Relaxed structures from a DFT study of an interstitial N2 molecule in amorphous In-Ga-Zn oxide (In:Ga:Zn = 1:1:2)

They can include metastable forms and reference structures, such as a clean host or a free molecule. Learned potentials proposed many of the starting structures, and made any amorphous part.

A periodic cell (Ga18In18N2O90Zn36), relaxed in r2SCAN:
164
Lattice="12.801 0 0 0 12.801 0 0 0 12.801" pbc="T T T"
O 1.929 3.677 0.137
O 10.504 6.341 0.067
In 4.094 8.619 0.063
Zn 1.403 7.336 0.239
O 3.541 0.55 0.361
O 8.68 11.614 0.444
O 8.781 2.108 0.484
Zn 3.465 4.803 0.553
O 10.282 8.99 0.581
O 5.449 10.274 0.635
O 6.082 2.474 0.683
O 2.178 9.232 0.762
Zn 0.504 2.628 0.921
O 7.524 4.985 0.917
O 11.03 0.332 1.217
Zn 11.718 5.324 1.163
O 0.157 11.083 1.332
Zn 5.115 0.985 1.395
Ga 7.597 3.223 1.478
O 11.722 3.518 1.475
O 0.384 6.501 1.565
Zn 9.552 7.446 1.605
O 7.628 7.814 1.685
Zn 11.322 10.019 1.732
Ga 2.584 0.577 1.939
O 0.845 1.015 1.937
O 4.802 7.885 1.914
In 10.333 2.11 1.98
O 4.647 4.746 2.118
Zn 6.324 9.589 2.206
In 6.222 6.213 2.252
Zn 8.895 11.705 2.32
O 2.972 11.656 2.548
Ga 12.326 12.585 2.52
O 3.683 1.84 2.704
In 1.571 10.103 2.7
O 8.893 3.331 2.825
O 10.658 6.414 2.863
O 5.665 12.68 2.919
Ga 12.412 7.111 3.107
O 12.45 8.97 3.06
O 7.805 10.355 3.175
O 10.723 11.37 3.173
Ga 4.419 3.356 3.313
O 8.431 0.486 3.477
Ga 4.198 8.318 3.631
O 11.429 1.212 3.685
Ga 4.371 11.603 3.77
O 6.169 2.728 3.886
O 7.599 5.58 3.875
O 5.124 9.911 3.869
Ga 6.699 0.901 4.049
In 9.682 4.874 4.021
O 2.447 8.673 3.999
O 0.503 11.655 4.008
O 5.114 6.856 4.253
O 11.623 4.006 4.59
O 0.365 6.501 4.631
In 11.843 10.218 4.719
In 10.035 0.105 4.784
O 3.519 4.029 4.81
Ga 8.173 9.822 4.798
Ga 12.318 2.34 4.856
O 9.948 9.213 4.876
O 1.272 1.81 5.036
Zn 7.036 4.006 5.076
Zn 6.788 6.751 5.192
O 3.434 12.135 5.268
Zn 1.567 12.63 5.386
Zn 4.279 5.623 5.589
O 6.161 0.299 5.742
O 8.815 3.724 5.795
O 10.159 6.209 5.785
In 1.531 7.774 5.767
O 7.708 8.267 5.815
Ga 2.399 3.015 5.881
In 12.268 5.311 6.109
Ga 9.602 7.88 6.062
O 11.011 11.585 6.098
O 0.147 9.247 6.184
O 8.946 0.662 6.428
O 6.121 5.35 6.42
O 11.541 1.761 6.453
O 3.251 6.936 6.496
O 7.945 10.739 6.486
Zn 4.33 0.329 6.596
Zn 9.709 2.381 6.944
O 1.146 3.985 6.887
Ga 7.452 12.562 6.901
O 3.556 2.137 6.99
Zn 9.362 5.003 7.145
Zn 9.853 10.55 7.306
Zn 6.834 9.336 7.399
O 0.976 12.285 7.397
Zn 11.824 0.027 7.47
N 6.766 2.516 7.544
O 0.366 6.679 7.469
Zn 0.864 10.398 7.542
O 11.147 4.375 7.713
O 10.059 8.582 7.703
Zn 12.567 2.878 7.912
N 6.072 3.207 8.038
Zn 3.726 7.888 8.039
Zn 6.558 6.038 8.193
Zn 11.927 7.934 8.217
O 2.433 9.46 8.242
O 5.117 9.378 8.303
Zn 1.513 5.237 8.49
O 4.333 12.736 8.487
O 8.388 5.472 8.682
O 7.292 7.981 8.702
O 7.409 12.497 8.71
O 10.491 11.65 8.771
O 9.449 2.181 8.897
O 12.342 1.23 9.023
In 3.745 2.205 9.019
O 12.644 9.553 9.094
In 3.743 10.823 9.25
Zn 9.146 0.232 9.337
Zn 1.107 0.073 9.385
O 2.492 6.733 9.376
Zn 8.559 3.729 9.621
Zn 11.404 5.137 9.566
O 5.197 6.354 9.581
In 9.122 7.566 9.563
O 0.186 4.025 9.654
O 2.923 4.115 9.678
O 11.125 6.975 9.843
Zn 5.965 0.198 9.882
In 1.646 8.517 10.004
Ga 11.303 10.498 9.975
In 5.774 8.478 10.159
O 2.337 1.328 10.27
O 5.281 1.967 10.378
In 11.09 2.245 10.42
Ga 3.621 5.692 10.554
O 10.056 9.299 10.643
O 1.963 11.438 10.588
O 10.202 4.107 10.8
O 3.652 9.058 10.759
O 4.862 11.614 10.867
In 1.458 3.096 11.033
O 9.908 0.57 11.147
O 7.335 3.999 11.093
Zn 6.324 5.776 11.275
O 8.151 6.821 11.303
O 7.254 9.742 11.356
O 12.046 11.317 11.419
Zn 3.295 12.762 11.434
O 6.923 0.084 11.745
Ga 5.824 3.054 11.728
O 0.369 8.428 11.683
O 4.745 4.581 11.779
Zn 11.213 7.876 11.77
O 12.596 1.897 11.862
O 5.672 7.495 12.03
Ga 6.244 11.182 12.077
In 8.991 5.091 12.196
O 2.963 6.483 12.243
Zn 9.177 10.132 12.158
Zn 11.667 0.171 12.257
In 0.964 10.479 12.268
Ga 8.564 0.487 12.435
Zn 7.395 8.152 12.623

A periodic cell (Ga18In18N2O90Zn36), relaxed in HSE06:
164
Lattice="12.801 0 0 0 12.801 0 0 0 12.801" pbc="T T T"
O 1.932 3.664 0.116
O 10.498 6.328 0.06
In 4.103 8.634 0.065
Zn 1.415 7.341 0.238
O 3.548 0.531 0.379
O 8.804 2.087 0.487
Zn 3.468 4.79 0.543
O 8.711 11.616 0.457
O 10.282 8.982 0.583
O 5.466 10.26 0.628
O 6.112 2.466 0.673
O 2.187 9.24 0.749
Zn 0.513 2.621 0.913
O 7.548 4.978 0.908
O 11.056 0.346 1.219
Zn 11.72 5.328 1.164
O 0.16 11.074 1.324
Zn 5.11 1.01 1.411
Ga 7.631 3.218 1.451
O 11.738 3.52 1.474
O 0.375 6.519 1.558
Zn 9.545 7.432 1.595
O 7.617 7.789 1.678
Zn 11.315 10.025 1.734
Ga 2.588 0.576 1.947
O 0.853 1.012 1.938
O 4.801 7.872 1.9
In 10.36 2.118 1.967
O 4.655 4.737 2.123
In 6.224 6.198 2.247
Zn 6.312 9.574 2.217
Zn 8.86 11.698 2.34
Ga 12.332 12.587 2.518
O 2.954 11.658 2.568
O 3.673 1.862 2.694
In 1.563 10.102 2.686
O 8.91 3.322 2.813
O 10.653 6.402 2.86
O 5.638 12.691 2.946
Ga 12.399 7.116 3.099
O 12.439 8.973 3.063
O 7.797 10.326 3.192
O 10.712 11.374 3.17
Ga 4.418 3.359 3.333
O 8.402 0.461 3.511
Ga 4.186 8.308 3.609
O 11.419 1.217 3.689
Ga 4.354 11.598 3.781
O 6.147 2.718 3.932
O 7.601 5.571 3.865
O 5.095 9.904 3.859
In 9.681 4.864 4.02
O 2.434 8.659 3.955
O 0.495 11.659 3.994
Ga 6.678 0.898 4.077
O 5.114 6.858 4.234
O 11.619 4.007 4.601
O 0.348 6.5 4.621
In 11.844 10.232 4.71
In 10.033 0.106 4.774
O 3.518 4.03 4.828
Ga 8.181 9.818 4.815
Ga 12.311 2.342 4.859
O 9.954 9.227 4.905
O 1.265 1.818 5.048
Zn 7.037 4.013 5.081
Zn 6.788 6.753 5.171
O 3.429 12.138 5.279
Zn 1.561 12.632 5.383
Zn 4.274 5.645 5.586
In 1.515 7.777 5.726
O 6.159 0.295 5.77
O 8.818 3.727 5.795
O 10.156 6.215 5.773
O 7.715 8.26 5.815
Ga 2.396 3.017 5.895
In 12.268 5.314 6.104
Ga 9.604 7.879 6.068
O 0.191 9.281 6.144
O 11.012 11.595 6.082
O 8.953 0.649 6.422
O 6.115 5.372 6.417
O 11.541 1.769 6.454
O 3.243 6.987 6.457
O 7.944 10.732 6.493
Zn 4.323 0.326 6.618
Zn 9.704 2.37 6.937
O 1.143 3.996 6.883
Ga 7.462 12.555 6.905
O 3.536 2.135 7.019
Zn 9.374 5.009 7.136
Zn 9.872 10.548 7.293
O 0.355 6.69 7.447
Zn 6.836 9.331 7.409
O 0.963 12.28 7.411
Zn 11.827 0.039 7.467
N 6.76 2.518 7.542
Zn 0.869 10.388 7.55
O 11.153 4.392 7.712
O 10.06 8.575 7.705
Zn 12.561 2.897 7.914
N 6.066 3.208 8.02
Zn 3.7 7.923 8.012
Zn 6.565 6.038 8.194
Zn 11.92 7.915 8.247
O 5.118 9.374 8.318
O 2.44 9.489 8.281
Zn 1.502 5.251 8.491
O 4.319 12.725 8.507
O 8.393 5.469 8.673
O 7.295 7.983 8.715
O 7.415 12.503 8.709
O 10.506 11.642 8.766
O 9.452 2.18 8.896
O 12.343 1.255 9.027
In 3.744 2.216 9.037
O 12.65 9.536 9.098
Zn 9.156 0.224 9.33
In 3.752 10.826 9.276
Zn 1.118 0.089 9.379
O 2.5 6.746 9.364
Zn 8.56 3.73 9.617
Zn 11.389 5.126 9.576
O 5.204 6.343 9.586
In 9.116 7.579 9.571
O 0.2 4.06 9.656
O 2.925 4.119 9.684
Zn 5.967 0.196 9.886
O 11.101 6.966 9.853
In 1.667 8.518 10.016
Ga 11.314 10.491 9.972
In 5.766 8.461 10.154
O 2.337 1.345 10.275
O 5.289 1.974 10.371
In 11.077 2.233 10.42
Ga 3.621 5.693 10.549
O 10.061 9.302 10.64
O 1.969 11.447 10.616
O 10.199 4.09 10.807
O 3.659 9.059 10.771
O 4.867 11.617 10.876
In 1.444 3.105 11.023
O 9.911 0.566 11.144
O 7.342 3.996 11.095
Zn 6.318 5.769 11.268
O 8.146 6.818 11.295
O 7.256 9.729 11.361
O 12.054 11.312 11.413
Zn 3.295 12.775 11.442
O 6.945 0.058 11.742
Ga 5.832 3.055 11.726
O 0.384 8.433 11.674
O 12.588 1.906 11.845
O 4.75 4.572 11.777
Zn 11.214 7.877 11.774
O 5.655 7.495 12.014
Ga 6.248 11.169 12.068
In 8.989 5.102 12.174
O 2.957 6.466 12.227
Zn 9.179 10.126 12.162
Zn 11.672 0.169 12.252
In 0.963 10.477 12.264
Ga 8.577 0.473 12.437
Zn 7.372 8.135 12.62
